Relaxed structures from a DFT study of gaseous Ga(PH3); name: (phosphine)gallium

They can include metastable forms and fragments. An ion may have rearranged or come apart. Learned potentials proposed many of the starting structures.

The neutral form of Ga(PH3) (1 Ga, 3 H and 1 P atoms, doublet), relaxed in ωB97X-D3(BJ):
5
pbc="F F F"
Ga -2.246 0.664 -0.901
P 0.048 -0.202 0.067
H 1.05 -1.007 -0.529
H 0.415 -0.481 1.405
H 0.733 1.026 -0.043

The cation of Ga(PH3) (1 Ga, 3 H and 1 P atoms, charge +1, singlet), relaxed in ωB97X-D3(BJ):
5
pbc="F F F"
Ga -1.313 -1.624 1.585
P 0.084 0.105 -0.104
H 1.456 -0.14 -0.287
H 0.113 1.466 0.245
H -0.34 0.193 -1.44

The anion of Ga(PH3) (1 Ga, 3 H and 1 P atoms, charge -1, triplet), relaxed in ωB97X-D3(BJ):
5
pbc="F F F"
Ga -2.309 0.473 -0.867
P 0.039 -0.008 0.015
H 0.904 -0.987 -0.563
H 0.296 -0.458 1.346
H 1.07 0.98 0.069
